Relaxed surfaces of LuOI (P4/nmm)

Miller indices refer to the conventional cell with roughly a = 3.9 Å, c = 9.2 Å. A slab's termination, or an adsorbate's site, needn't be the most stable one. Unless it was free, the lattice is the bulk crystal's, which may come from another functional.

A (001) slab (6 I, 6 Lu and 6 O atoms), relaxed in r2SCAN+rVV10 with the first 6 atoms held:
18
Lattice="3.8274 0 0 0 3.8274 0 0 0 38.8561" pbc="T T F"
I 2.871 2.871 16.506
Lu 0.957 0.957 18.363
O 2.871 0.957 19.428
O 0.957 2.871 19.428
Lu 2.871 2.871 20.493
I 0.957 0.957 22.351
I 2.871 2.871 7.31
Lu 0.957 0.957 9.197
O 2.871 0.957 10.266
O 0.957 2.871 10.266
Lu 2.871 2.871 11.335
I 0.957 0.957 13.216
I 2.871 2.871 25.64
Lu 0.957 0.957 27.521
O 2.871 0.957 28.59
O 0.957 2.871 28.59
Lu 2.871 2.871 29.66
I 0.957 0.957 31.546
